Relaxed point defects in SiC (P63mc)

Each is one defect in a periodic cell, named by the atoms that it adds and removes. Nearby atoms may have rearranged, and its site needn't be the most stable one. Unless it was free, the lattice is the bulk crystal's, which may come from another functional.

Se in place of one Si atom (C72SeSi71, charge +2), relaxed in HSE06:
144
Lattice="9.237 0 0 4.6185 7.9995 0 0 0 20.1367" pbc="T T T"
C 0.001 0 1.89
C 3.079 0 1.888
C 6.159 0 1.888
C 1.541 2.667 1.891
C 4.619 2.667 1.889
C 7.698 2.667 1.89
C 3.081 5.332 1.889
C 6.157 5.332 1.887
C 9.237 5.333 1.888
Si 3.086 1.78 2.496
Si 6.16 1.78 2.497
Si 9.241 1.781 2.488
Si 4.622 4.446 2.502
Si 7.7 4.449 2.496
Si 10.781 4.45 2.496
Si 6.163 7.11 2.495
Si 9.241 7.114 2.499
Si 12.319 7.112 2.496
C 3.088 1.785 4.405
C 6.166 1.786 4.405
C 9.246 1.785 4.41
C 4.626 4.45 4.404
C 7.703 4.452 4.403
C 10.786 4.452 4.404
C 6.166 7.114 4.402
C 9.245 7.118 4.402
C 12.325 7.115 4.404
Si 1.556 0.892 4.976
Si 4.63 0.895 5.018
Si 7.704 0.895 4.977
Si 3.092 3.566 5.022
Si 6.165 3.567 5.021
Si 9.247 3.573 4.975
Si 4.63 6.226 5.021
Si 7.712 6.233 5.015
Si 10.785 6.234 5.017
C 1.577 0.88 6.919
C 4.635 0.896 6.923
C 7.693 0.889 6.919
C 3.09 3.566 6.928
C 6.169 3.568 6.928
C 9.246 3.6 6.919
C 4.632 6.23 6.928
C 7.718 6.238 6.923
C 10.788 6.24 6.923
Si 3.129 1.808 7.575
Si 6.133 1.811 7.574
Se 9.252 1.79 7.562
Si 4.627 4.452 7.563
Si 7.664 4.476 7.577
Si 10.826 4.478 7.575
Si 6.166 7.071 7.577
Si 9.25 7.122 7.566
Si 12.33 7.076 7.575
C 3.088 1.783 9.446
C 6.166 1.784 9.445
C 4.626 4.451 9.445
C 7.706 4.453 9.446
C 10.784 4.453 9.445
C 6.168 7.116 9.446
C 9.246 7.119 9.443
C 12.324 7.117 9.445
C 9.246 1.786 9.479
Si 3.09 0.001 10.09
Si 6.159 0.002 10.09
Si 1.586 2.695 10.104
Si 4.624 2.676 10.093
Si 7.662 2.695 10.103
Si 3.088 5.335 10.093
Si 6.157 5.334 10.094
Si 9.242 5.345 10.09
Si 4.624 7.956 10.103
C 3.08 0.001 11.962
C 6.16 0.001 11.962
C 9.238 0.005 11.962
C 4.62 2.667 11.963
C 7.702 2.666 11.962
C 10.775 2.666 11.963
C 3.08 5.334 11.964
C 6.159 5.333 11.964
C 9.238 5.334 11.962
Si 1.542 0.885 12.601
Si 4.617 0.886 12.6
Si 7.692 0.885 12.601
Si 3.08 3.555 12.604
Si 6.153 3.555 12.603
Si 9.235 3.558 12.601
Si 4.617 6.215 12.603
Si 7.696 6.22 12.6
Si 10.774 6.221 12.6
C 1.534 0.883 14.474
C 4.613 0.883 14.475
C 7.692 0.883 14.473
C 3.072 3.549 14.476
C 6.153 3.549 14.475
C 9.232 3.549 14.474
C 4.613 6.217 14.475
C 7.692 6.216 14.475
C 10.771 6.216 14.475
Si 3.071 1.768 15.11
Si 6.149 1.769 15.11
Si 9.228 1.769 15.109
Si 4.61 4.436 15.11
Si 7.689 4.436 15.11
Si 10.767 4.437 15.11
Si 6.15 7.102 15.11
Si 9.228 7.102 15.109
Si 12.307 7.103 15.11
C 3.067 1.766 16.998
C 6.146 1.766 16.997
C 9.225 1.766 16.997
C 4.606 4.432 16.997
C 7.686 4.432 16.997
C 10.764 4.432 16.998
C 6.146 7.099 16.997
C 9.225 7.099 16.997
C 12.304 7.099 16.997
Si 1.53 0.88 17.619
Si 4.609 0.879 17.619
Si 7.688 0.88 17.619
Si 3.069 3.546 17.62
Si 6.149 3.546 17.619
Si 9.228 3.546 17.619
Si 4.609 6.213 17.619
Si 7.688 6.213 17.619
Si 10.767 6.213 17.619
C 1.532 0.882 19.51
C 4.612 0.882 19.509
C 7.691 0.882 19.509
C 3.072 3.549 19.51
C 6.151 3.548 19.509
C 9.23 3.548 19.51
C 4.611 6.215 19.509
C 7.69 6.215 19.508
C 10.77 6.215 19.509
Si 4.615 2.662 20.127
Si 7.694 2.662 20.126
Si 10.773 2.662 20.127
Si 6.154 5.329 20.126
Si 9.233 5.329 20.127
Si 12.312 5.329 20.127
Si 7.694 7.995 20.126
Si 10.772 7.995 20.127
Si 13.851 7.995 20.126

Se in place of one Si atom (C72SeSi71, charge +1, atomic moments summing to 0.5 μB), loosely relaxed in HSE06:
144
Lattice="9.237 0 0 4.6185 7.9995 0 0 0 20.1367" pbc="T T T"
C 4.611 2.667 1.88
C 7.694 2.664 1.89
C 10.769 2.661 1.892
C 3.076 5.326 1.881
C 6.156 5.331 1.891
C 9.235 5.331 1.889
C 7.695 7.998 1.889
C 10.773 7.997 1.884
C 13.852 7.996 1.891
Si 3.079 1.779 2.503
Si 6.149 1.781 2.496
Si 9.232 1.774 2.51
Si 4.617 4.444 2.506
Si 7.698 4.445 2.506
Si 10.777 4.443 2.503
Si 6.159 7.111 2.506
Si 9.238 7.112 2.507
Si 12.313 7.102 2.496
C 3.079 1.783 4.399
C 6.143 1.788 4.379
C 9.224 1.77 4.431
C 4.62 4.447 4.401
C 7.7 4.447 4.405
C 10.779 4.442 4.4
C 6.161 7.113 4.405
C 9.24 7.113 4.404
C 12.315 7.095 4.38
Si 1.55 0.893 4.998
Si 4.62 0.894 5.027
Si 7.654 0.867 4.993
Si 3.086 3.561 5.027
Si 6.16 3.557 5.023
Si 9.243 3.562 4.999
Si 4.619 6.227 5.023
Si 7.705 6.227 5.023
Si 10.78 6.223 5.026
C 7.48 0.772 6.837
C 1.63 0.886 6.929
C 4.601 0.892 6.923
C 3.096 3.569 6.93
C 6.167 3.556 6.925
C 9.272 3.629 6.93
C 4.622 6.238 6.925
C 7.706 6.228 6.924
C 10.769 6.207 6.924
Si 6.114 1.777 7.549
Si 12.292 7.08 7.55
Si 3.125 1.807 7.576
Se 9.301 1.809 7.579
Si 4.631 4.455 7.556
Si 7.673 4.462 7.57
Si 10.821 4.469 7.577
Si 6.163 7.083 7.569
Si 9.244 7.117 7.556
C 6.173 1.786 9.438
C 4.633 4.456 9.444
C 7.711 4.455 9.446
C 6.173 7.12 9.445
C 9.249 7.12 9.441
C 12.328 7.124 9.437
C 3.101 1.79 9.454
C 9.284 1.808 9.516
C 10.796 4.46 9.454
Si 3.096 0.007 10.082
Si 6.166 0.007 10.077
Si 1.599 2.702 10.111
Si 4.637 2.678 10.086
Si 7.679 2.691 10.09
Si 3.097 5.345 10.085
Si 6.165 5.338 10.085
Si 9.25 5.346 10.082
Si 4.629 7.974 10.09
C 0.008 0.009 11.96
C 3.087 0.004 11.961
C 6.165 0.004 11.958
C 1.555 2.676 11.977
C 4.63 2.672 11.964
C 7.709 2.669 11.961
C 3.089 5.34 11.964
C 6.167 5.338 11.962
C 9.244 5.338 11.961
Si 1.549 0.892 12.597
Si 4.624 0.891 12.594
Si 7.699 0.889 12.594
Si 3.093 3.563 12.604
Si 6.163 3.559 12.598
Si 9.245 3.561 12.597
Si 4.625 6.223 12.598
Si 7.703 6.225 12.595
Si 10.781 6.225 12.594
C 1.54 0.887 14.475
C 4.619 0.887 14.474
C 7.697 0.887 14.473
C 3.082 3.556 14.48
C 6.161 3.554 14.476
C 9.237 3.554 14.475
C 4.62 6.222 14.476
C 7.698 6.221 14.475
C 10.777 6.221 14.474
Si 3.078 1.774 15.109
Si 6.155 1.773 15.109
Si 9.234 1.774 15.108
Si 4.618 4.441 15.111
Si 7.696 4.441 15.11
Si 10.774 4.441 15.109
Si 6.157 7.107 15.11
Si 9.235 7.107 15.108
Si 12.313 7.107 15.109
C 3.07 1.768 16.998
C 6.149 1.769 16.998
C 9.228 1.769 16.997
C 4.61 4.436 17
C 7.689 4.436 16.999
C 10.767 4.435 16.998
C 6.149 7.102 16.999
C 9.228 7.102 16.998
C 12.308 7.102 16.998
Si 1.533 0.882 17.622
Si 4.612 0.882 17.621
Si 7.692 0.883 17.621
Si 3.072 3.548 17.62
Si 6.153 3.549 17.623
Si 9.231 3.549 17.622
Si 4.613 6.216 17.623
Si 7.692 6.216 17.622
Si 10.77 6.215 17.621
C 1.533 0.882 19.51
C 4.612 0.883 19.508
C 7.691 0.883 19.51
C 3.07 3.548 19.507
C 6.152 3.549 19.512
C 9.23 3.55 19.51
C 4.612 6.216 19.512
C 7.692 6.216 19.511
C 10.77 6.215 19.508
Si 4.612 2.663 20.128
Si 7.695 2.662 20.132
Si 10.77 2.661 20.132
Si 6.155 5.329 20.133
Si 9.233 5.33 20.132
Si 12.311 5.326 20.128
Si 7.694 7.996 20.132
Si 10.771 7.995 20.13
Si 13.852 7.997 20.132

Se in place of one Si atom (C72SeSi71), relaxed in HSE06:
144
Lattice="9.237 0 0 4.6185 7.9995 0 0 0 20.1367" pbc="T T T"
Si 7.694 2.661 0
Si 10.767 2.66 0.001
Si 6.153 5.328 0.001
Si 9.231 5.328 0.001
Si 7.692 7.995 0.001
Si 13.85 7.996 0
C 4.602 2.666 1.87
C 7.691 2.661 1.887
C 10.763 2.658 1.889
C 6.152 5.328 1.89
C 9.231 5.329 1.889
C 12.307 5.319 1.871
C 7.692 7.995 1.889
C 10.769 7.995 1.879
C 13.849 7.993 1.887
Si 3.073 1.778 2.511
Si 6.141 1.783 2.495
Si 9.226 1.769 2.524
Si 4.61 4.44 2.51
Si 7.695 4.44 2.514
Si 10.772 4.438 2.512
Si 6.154 7.109 2.513
Si 9.236 7.11 2.516
Si 12.311 7.094 2.496
C 3.073 1.778 4.397
C 6.128 1.797 4.355
C 9.213 1.758 4.434
C 4.613 4.444 4.398
C 7.698 4.443 4.405
C 10.769 4.438 4.4
C 6.159 7.11 4.405
C 9.237 7.111 4.407
C 12.314 7.079 4.358
Si 7.61 0.844 5.005
Si 1.544 0.892 5.011
Si 4.624 0.892 5.041
Si 9.237 3.547 5.012
Si 3.078 3.556 5.029
Si 6.154 3.55 5.02
Si 4.611 6.226 5.019
Si 7.701 6.223 5.029
Si 10.779 6.225 5.04
C 7.318 0.686 6.751
C 1.648 0.881 6.93
C 4.56 0.892 6.929
C 6.154 3.547 6.918
C 3.089 3.564 6.93
C 9.269 3.619 6.936
C 4.609 6.24 6.918
C 7.693 6.214 6.926
C 10.748 6.168 6.93
Si 6.104 1.745 7.515
Si 4.623 4.455 7.544
Si 9.236 7.112 7.543
Si 12.256 7.092 7.515
Si 3.105 1.802 7.576
Se 9.301 1.79 7.604
Si 7.67 4.443 7.56
Si 10.803 4.448 7.576
Si 6.155 7.087 7.558
C 6.175 1.785 9.427
C 4.632 4.457 9.44
C 7.708 4.452 9.444
C 6.169 7.122 9.444
C 9.246 7.118 9.439
C 12.328 7.131 9.427
C 3.101 1.794 9.461
C 10.797 4.46 9.46
C 9.305 1.822 9.561
Si 3.095 0.01 10.073
Si 6.167 0.01 10.062
Si 1.602 2.706 10.122
Si 4.641 2.676 10.073
Si 7.687 2.685 10.083
Si 6.164 5.339 10.075
Si 9.25 5.344 10.073
Si 3.097 5.353 10.071
Si 4.628 7.984 10.085
C 0.009 0.008 11.965
C 3.086 0.005 11.961
C 6.165 0.005 11.955
C 1.564 2.681 11.993
C 4.633 2.675 11.962
C 7.708 2.67 11.964
C 3.092 5.344 11.961
C 6.167 5.339 11.961
C 9.244 5.338 11.96
Si 1.55 0.894 12.594
Si 4.625 0.893 12.585
Si 7.699 0.89 12.588
Si 3.098 3.567 12.602
Si 6.164 3.56 12.593
Si 9.247 3.561 12.593
Si 4.626 6.225 12.593
Si 7.703 6.225 12.588
Si 10.782 6.226 12.585
C 1.541 0.888 14.477
C 4.62 0.889 14.471
C 7.697 0.888 14.473
C 3.086 3.559 14.482
C 6.161 3.556 14.476
C 9.238 3.556 14.476
C 4.621 6.223 14.477
C 7.699 6.222 14.473
C 10.777 6.222 14.471
Si 3.079 1.775 15.106
Si 6.156 1.774 15.106
Si 9.235 1.775 15.105
Si 4.62 4.443 15.111
Si 7.696 4.442 15.108
Si 10.775 4.443 15.106
Si 6.157 7.108 15.108
Si 9.235 7.108 15.105
Si 12.313 7.108 15.106
C 3.069 1.768 16.995
C 6.149 1.769 16.997
C 9.228 1.769 16.996
C 4.611 4.436 17
C 7.689 4.436 16.998
C 10.766 4.436 16.995
C 6.149 7.102 16.998
C 9.227 7.102 16.996
C 12.307 7.102 16.997
Si 1.533 0.882 17.622
Si 4.611 0.882 17.62
Si 7.691 0.883 17.623
Si 3.07 3.548 17.619
Si 6.153 3.549 17.624
Si 9.23 3.549 17.622
Si 4.613 6.216 17.625
Si 7.691 6.216 17.624
Si 10.769 6.215 17.621
C 1.532 0.881 19.508
C 4.609 0.882 19.505
C 7.689 0.882 19.508
C 3.066 3.546 19.5
C 6.15 3.548 19.51
C 9.229 3.549 19.508
C 4.61 6.214 19.511
C 7.69 6.215 19.51
C 10.767 6.214 19.505
Si 4.607 2.663 20.128
Si 12.307 5.323 20.128
Si 10.768 7.994 20.133

Se in place of one Si atom (C72SeSi71, charge -2), loosely relaxed in HSE06:
144
Lattice="9.237 0 0 4.6185 7.9995 0 0 0 20.1367" pbc="T T T"
Si 1.533 2.656 0.006
Si 7.697 2.657 0.007
Si 3.076 5.326 0.001
Si 6.155 5.326 0.003
Si 9.234 5.325 0.009
Si 4.616 7.992 0.008
Si 7.695 7.99 0.007
Si 10.772 7.99 0.007
C 1.538 2.66 1.878
C 4.619 2.668 1.865
C 7.699 2.662 1.878
C 3.081 5.328 1.871
C 6.158 5.328 1.871
C 9.238 5.328 1.884
C 4.619 7.994 1.88
C 7.701 7.994 1.882
C 10.774 7.993 1.883
Si 3.088 1.782 2.51
Si 6.157 1.782 2.511
Si 9.238 1.773 2.528
Si 4.623 4.444 2.518
Si 7.695 4.441 2.52
Si 10.787 4.44 2.519
Si 6.159 7.103 2.517
Si 9.241 7.106 2.534
Si 12.321 7.104 2.519
C 3.099 1.788 4.37
C 6.15 1.787 4.371
C 9.24 1.778 4.409
C 4.626 4.446 4.394
C 7.692 4.447 4.382
C 10.799 4.445 4.377
C 6.166 7.103 4.385
C 9.244 7.109 4.414
C 12.319 7.102 4.384
Si 1.576 0.893 5.009
Si 4.625 0.896 5.045
Si 7.678 0.889 5.005
Si 3.086 3.559 5.028
Si 6.17 3.558 5.029
Si 4.626 6.23 5.029
Si 9.253 3.591 5.056
Si 7.705 6.217 5.059
Si 10.785 6.213 5.06
C 1.771 0.8 6.823
C 7.492 0.798 6.826
C 9.258 3.783 6.826
C 4.63 0.902 6.933
C 3.099 3.572 6.922
C 6.171 3.565 6.924
C 4.629 6.233 6.917
C 10.805 6.227 6.95
C 7.688 6.226 6.952
Si 3.11 1.794 7.535
Si 6.143 1.791 7.539
Si 7.739 4.441 7.528
Si 10.761 4.449 7.523
Si 4.631 4.457 7.539
Si 9.246 7.106 7.541
Si 6.17 7.116 7.555
Si 12.323 7.114 7.557
Se 9.23 1.35 7.75
C 3.081 1.792 9.447
C 6.167 1.789 9.45
C 7.701 4.445 9.445
C 10.786 4.45 9.445
C 4.625 4.457 9.446
C 9.243 7.117 9.448
C 6.173 7.116 9.463
C 12.317 7.117 9.462
C 9.242 1.817 9.747
Si 3.083 0.006 10.062
Si 6.16 0.004 10.063
Si 1.556 2.696 10.113
Si 4.621 2.674 10.065
Si 7.687 2.694 10.113
Si 6.169 5.339 10.065
Si 9.241 5.33 10.055
Si 12.312 5.338 10.066
Si 4.624 7.994 10.083
C 3.081 0.002 11.965
C 6.157 0.001 11.965
C 1.563 2.674 12.007
C 4.619 2.671 11.97
C 7.674 2.675 12.008
C 3.083 5.328 11.972
C 6.156 5.328 11.971
C 9.238 5.33 11.962
C 4.618 7.972 12
Si 1.535 0.881 12.585
Si 4.617 0.888 12.579
Si 7.697 0.881 12.588
Si 9.235 3.549 12.583
Si 3.087 3.556 12.606
Si 6.145 3.556 12.606
Si 4.616 6.209 12.601
Si 7.695 6.218 12.575
Si 10.776 6.218 12.576
C 1.536 0.88 14.482
C 4.614 0.882 14.476
C 7.69 0.88 14.483
C 9.231 3.548 14.48
C 3.08 3.551 14.496
C 6.147 3.551 14.497
C 4.613 6.205 14.493
C 7.692 6.214 14.474
C 10.772 6.214 14.474
Si 3.071 1.766 15.106
Si 6.15 1.767 15.107
Si 9.229 1.766 15.104
Si 4.611 4.434 15.123
Si 7.69 4.435 15.106
Si 10.768 4.435 15.106
Si 6.15 7.1 15.105
Si 9.229 7.101 15.099
Si 12.309 7.1 15.105
C 3.068 1.763 16.999
C 6.146 1.763 17
C 9.226 1.763 16.998
C 4.607 4.429 17.011
C 7.687 4.43 16.999
C 10.765 4.43 16.999
C 6.147 7.095 16.998
C 9.226 7.096 16.994
C 12.304 7.095 16.998
Si 1.532 0.876 17.624
Si 4.61 0.876 17.625
Si 7.689 0.876 17.625
Si 3.069 3.543 17.628
Si 6.151 3.543 17.628
Si 9.229 3.543 17.625
Si 4.61 6.211 17.626
Si 7.69 6.21 17.624
Si 10.767 6.21 17.624
C 1.534 0.876 19.504
C 4.613 0.877 19.504
C 7.691 0.877 19.505
C 3.071 3.545 19.504
C 6.155 3.544 19.504
C 9.231 3.546 19.506
C 4.612 6.213 19.503
C 7.693 6.211 19.504
C 10.77 6.212 19.504
Si 4.615 2.66 20.133

Se in place of one Si atom (C72SeSi71, charge -1, atomic moments summing to 0.2 μB), loosely relaxed in HSE06:
144
Lattice="9.237 0 0 4.6185 7.9995 0 0 0 20.1367" pbc="T T T"
Si 7.693 2.658 -0.001
Si 10.768 2.656 -0.001
Si 6.151 5.324 0
Si 9.231 5.324 -0.001
Si 7.692 7.991 -0.001
Si 13.85 7.992 -0.001
C 4.601 2.666 1.868
C 7.691 2.663 1.885
C 10.763 2.659 1.887
C 6.151 5.33 1.889
C 9.231 5.329 1.887
C 12.307 5.319 1.869
C 7.692 7.996 1.887
C 10.769 7.996 1.878
C 13.849 7.995 1.885
Si 3.072 1.779 2.514
Si 6.141 1.785 2.495
Si 9.226 1.772 2.526
Si 4.61 4.442 2.51
Si 7.694 4.443 2.516
Si 10.773 4.44 2.514
Si 6.153 7.111 2.517
Si 9.235 7.111 2.518
Si 12.312 7.096 2.496
C 3.073 1.782 4.397
C 6.127 1.803 4.351
C 9.212 1.769 4.43
C 4.612 4.448 4.396
C 10.772 4.445 4.396
C 7.697 4.451 4.403
C 6.158 7.117 4.404
C 9.237 7.117 4.404
C 12.315 7.083 4.354
Si 1.539 0.901 5.019
Si 4.625 0.898 5.047
Si 7.611 0.85 5.003
Si 3.077 3.562 5.034
Si 6.154 3.557 5.023
Si 9.239 3.559 5.019
Si 4.61 6.232 5.023
Si 7.701 6.231 5.035
Si 10.78 6.233 5.047
C 7.313 0.687 6.742
C 1.631 0.894 6.932
C 4.557 0.902 6.93
C 3.088 3.574 6.928
C 6.156 3.556 6.915
C 9.271 3.647 6.925
C 4.607 6.246 6.916
C 7.689 6.23 6.927
C 10.748 6.18 6.932
Si 6.106 1.754 7.522
Si 12.259 7.099 7.524
Si 3.098 1.812 7.582
Se 9.274 1.802 7.626
Si 4.625 4.462 7.552
Si 7.671 4.456 7.565
Si 10.803 4.459 7.58
Si 6.148 7.099 7.569
Si 9.236 7.122 7.551
C 6.178 1.79 9.427
C 4.634 4.463 9.441
C 7.711 4.457 9.443
C 6.17 7.127 9.446
C 9.247 7.126 9.44
C 12.329 7.139 9.429
C 3.102 1.799 9.461
C 10.798 4.465 9.46
C 9.31 1.823 9.577
Si 3.092 0.012 10.078
Si 6.168 0.013 10.066
Si 1.604 2.708 10.132
Si 4.643 2.681 10.074
Si 7.691 2.69 10.088
Si 6.17 5.344 10.077
Si 9.248 5.348 10.078
Si 3.097 5.358 10.073
Si 4.633 7.991 10.089
C 0.009 0.005 11.969
C 3.088 0.006 11.963
C 6.166 0.005 11.956
C 1.566 2.684 11.999
C 4.634 2.674 11.962
C 7.709 2.671 11.968
C 3.092 5.343 11.961
C 6.167 5.338 11.963
C 9.245 5.339 11.962
Si 1.552 0.894 12.587
Si 4.627 0.891 12.581
Si 7.698 0.885 12.587
Si 3.1 3.566 12.599
Si 6.163 3.557 12.59
Si 9.25 3.562 12.588
Si 4.624 6.22 12.591
Si 7.706 6.225 12.58
Si 10.784 6.225 12.581
C 1.541 0.879 14.477
C 4.62 0.881 14.473
C 7.7 0.88 14.476
C 6.162 3.547 14.478
C 9.238 3.547 14.477
C 3.088 3.55 14.485
C 4.622 6.214 14.479
C 7.698 6.213 14.474
C 10.778 6.214 14.473
Si 3.079 1.766 15.098
Si 6.158 1.766 15.098
Si 9.235 1.766 15.101
Si 4.622 4.435 15.104
Si 7.696 4.433 15.102
Si 10.776 4.433 15.098
Si 6.157 7.099 15.102
Si 9.235 7.099 15.096
Si 12.316 7.099 15.098
C 3.07 1.757 16.995
C 6.149 1.758 16.997
C 9.228 1.759 16.998
C 4.611 4.426 17
C 7.689 4.426 16.999
C 10.767 4.426 16.995
C 6.15 7.091 16.999
C 9.228 7.091 16.995
C 12.306 7.091 16.997
Si 1.533 0.873 17.618
Si 4.611 0.872 17.616
Si 7.691 0.872 17.618
Si 3.071 3.538 17.613
Si 6.152 3.539 17.619
Si 9.231 3.54 17.618
Si 4.612 6.206 17.619
Si 7.692 6.206 17.619
Si 10.769 6.206 17.616
C 1.532 0.877 19.508
C 4.609 0.877 19.505
C 7.689 0.877 19.508
C 3.066 3.541 19.499
C 6.15 3.543 19.508
C 9.228 3.544 19.508
C 4.61 6.21 19.508
C 7.689 6.21 19.51
C 10.767 6.21 19.505
Si 4.607 2.659 20.126
Si 3.071 5.319 20.126
Si 10.768 7.99 20.131

V in place of one Si atom (C72Si71V, charge +1), loosely relaxed in HSE06:
144
Lattice="9.237 0 0 4.6185 7.9995 0 0 0 20.1367" pbc="T T T"
Si 1.538 2.664 -0.001
Si 4.616 2.664 -0.001
Si 7.695 2.664 0
Si 3.078 5.33 -0.001
Si 6.156 5.33 0
Si 9.235 5.331 -0.001
Si 4.617 7.997 -0.001
Si 7.696 7.997 0
Si 10.774 7.997 -0.001
C 3.081 0.001 1.893
C 6.159 0.001 1.893
C 1.541 2.667 1.893
C 4.619 2.667 1.892
C 7.698 2.668 1.895
C 3.081 5.333 1.892
C 6.16 5.334 1.894
C 9.238 5.333 1.893
C 4.62 7.998 1.894
Si 3.084 1.781 2.508
Si 6.16 1.781 2.508
Si 9.241 1.78 2.503
Si 4.623 4.447 2.51
Si 7.701 4.449 2.51
Si 10.782 4.448 2.508
Si 6.163 7.114 2.51
Si 9.241 7.113 2.512
Si 12.318 7.112 2.508
C 3.088 1.785 4.405
C 6.161 1.785 4.405
C 9.24 1.781 4.413
C 7.704 4.45 4.408
C 10.785 4.45 4.405
C 4.626 4.451 4.404
C 6.165 7.115 4.409
C 9.243 7.115 4.408
C 12.322 7.112 4.405
Si 1.556 0.895 5.005
Si 4.627 0.895 5.028
Si 7.693 0.89 5.003
Si 3.091 3.565 5.025
Si 6.165 3.565 5.027
Si 9.248 3.57 5.008
Si 4.628 6.228 5.027
Si 7.708 6.23 5.031
Si 10.783 6.229 5.029
C 1.591 0.891 6.917
C 4.627 0.898 6.929
C 7.66 0.872 6.918
C 3.098 3.57 6.925
C 6.171 3.569 6.928
C 9.261 3.6 6.918
C 4.633 6.234 6.927
C 7.708 6.232 6.93
C 10.786 6.229 6.929
V 9.234 1.775 7.51
Si 3.105 1.807 7.569
Si 6.143 1.805 7.57
Si 4.63 4.455 7.557
Si 7.691 4.463 7.565
Si 10.81 4.456 7.568
Si 6.169 7.098 7.566
Si 9.245 7.117 7.559
Si 12.328 7.088 7.571
C 3.088 1.784 9.446
C 6.161 1.783 9.446
C 9.24 1.78 9.435
C 4.627 4.45 9.444
C 7.704 4.453 9.443
C 10.784 4.451 9.446
C 6.168 7.114 9.444
C 9.243 7.116 9.442
C 12.321 7.114 9.447
Si 3.087 0.003 10.079
Si 6.158 0.001 10.079
Si 1.559 2.678 10.073
Si 4.622 2.673 10.082
Si 7.683 2.681 10.074
Si 3.086 5.334 10.08
Si 6.161 5.335 10.081
Si 9.242 5.34 10.078
Si 4.624 7.98 10.074
C 0.002 0.002 11.953
C 3.081 0.001 11.959
C 6.16 0.001 11.958
C 1.539 2.666 11.953
C 4.62 2.668 11.96
C 7.701 2.667 11.953
C 3.08 5.333 11.958
C 6.16 5.334 11.959
C 9.238 5.334 11.957
Si 1.539 0.887 12.59
Si 4.617 0.887 12.593
Si 7.695 0.887 12.59
Si 3.078 3.554 12.593
Si 6.156 3.554 12.592
Si 9.236 3.555 12.59
Si 4.617 6.218 12.592
Si 7.697 6.22 12.592
Si 10.775 6.22 12.592
C 1.535 0.884 14.471
C 4.614 0.885 14.473
C 7.694 0.884 14.471
C 3.075 3.55 14.472
C 6.154 3.551 14.472
C 9.233 3.551 14.471
C 4.615 6.219 14.472
C 7.694 6.218 14.473
C 10.772 6.217 14.473
Si 3.072 1.77 15.108
Si 6.152 1.771 15.108
Si 9.231 1.771 15.109
Si 4.612 4.438 15.108
Si 7.691 4.437 15.108
Si 10.77 4.437 15.108
Si 6.152 7.104 15.109
Si 9.231 7.104 15.109
Si 12.309 7.103 15.108
C 3.068 1.766 16.998
C 6.147 1.767 16.998
C 9.226 1.767 16.999
C 4.608 4.434 16.998
C 7.687 4.434 16.998
C 10.765 4.434 16.998
C 6.148 7.1 16.999
C 9.226 7.1 16.999
C 12.305 7.1 16.998
Si 1.531 0.881 17.624
Si 4.611 0.881 17.624
Si 7.689 0.881 17.625
Si 3.07 3.547 17.622
Si 6.15 3.547 17.624
Si 9.229 3.547 17.624
Si 4.611 6.214 17.623
Si 7.69 6.214 17.625
Si 10.768 6.214 17.624
C 1.535 0.884 19.513
C 4.614 0.884 19.513
C 7.693 0.884 19.514
C 3.074 3.55 19.511
C 9.232 3.55 19.514
C 6.154 3.55 19.513
C 4.614 6.217 19.513
C 7.692 6.217 19.514
C 10.772 6.217 19.513
